Relaxed crystal structures

Zr12Al12C4S (R3m), no spin, relaxed in r2SCAN:
{"group": "R3m", "cell": {"a": 8.841, "c": 21.735}, "sites": [["Zr", "9b", 0.1224, 0.8776, 0], ["Zr", "9b", 0.1356, 0.8644, 0.749], ["Zr", "9b", 0.206, 0.794, 0.5484], ["Zr", "9b", 0.2091, 0.7909, 0.2944], ["Al", "3a", 0, 0, 0.107], ["Al", "3a", 0, 0, 0.3155], ["Al", "3a", 0, 0, 0.5259], ["Al", "9b", 0.1151, 0.8849, 0.4113], ["Al", "9b", 0.1677, 0.8323, 0.1477], ["Al", "9b", 0.2247, 0.7753, 0.8831], ["C", "3a", 0, 0, 0.9402], ["C", "9b", 0.162, 0.838, 0.6485], ["S", "3a", 0, 0, 0.8096]]}

Zr12Al12C4S (F-43m), no spin, relaxed in r2SCAN:
{"group": "F-43m", "cell": {"a": 12.472}, "sites": [["Zr", "24f", 0.1961, 0, 0], ["Zr", "24g", 0.0627, 0.25, 0.25], ["Al", "16e", 0.4144, 0.4144, 0.4144], ["Al", "16e", 0.624, 0.624, 0.624], ["Al", "16e", 0.8315, 0.8315, 0.8315], ["C", "16e", 0.1293, 0.1293, 0.1293], ["S", "4a", 0, 0, 0]]}

Zr3H (P6322), no spin, relaxed in r2SCAN:
{"group": "P6_322", "cell": {"a": 5.633, "c": 5.224}, "sites": [["Zr", "6g", 0.3296, 0, 0], ["H", "2c", "1/3", "2/3", 0.25]]}
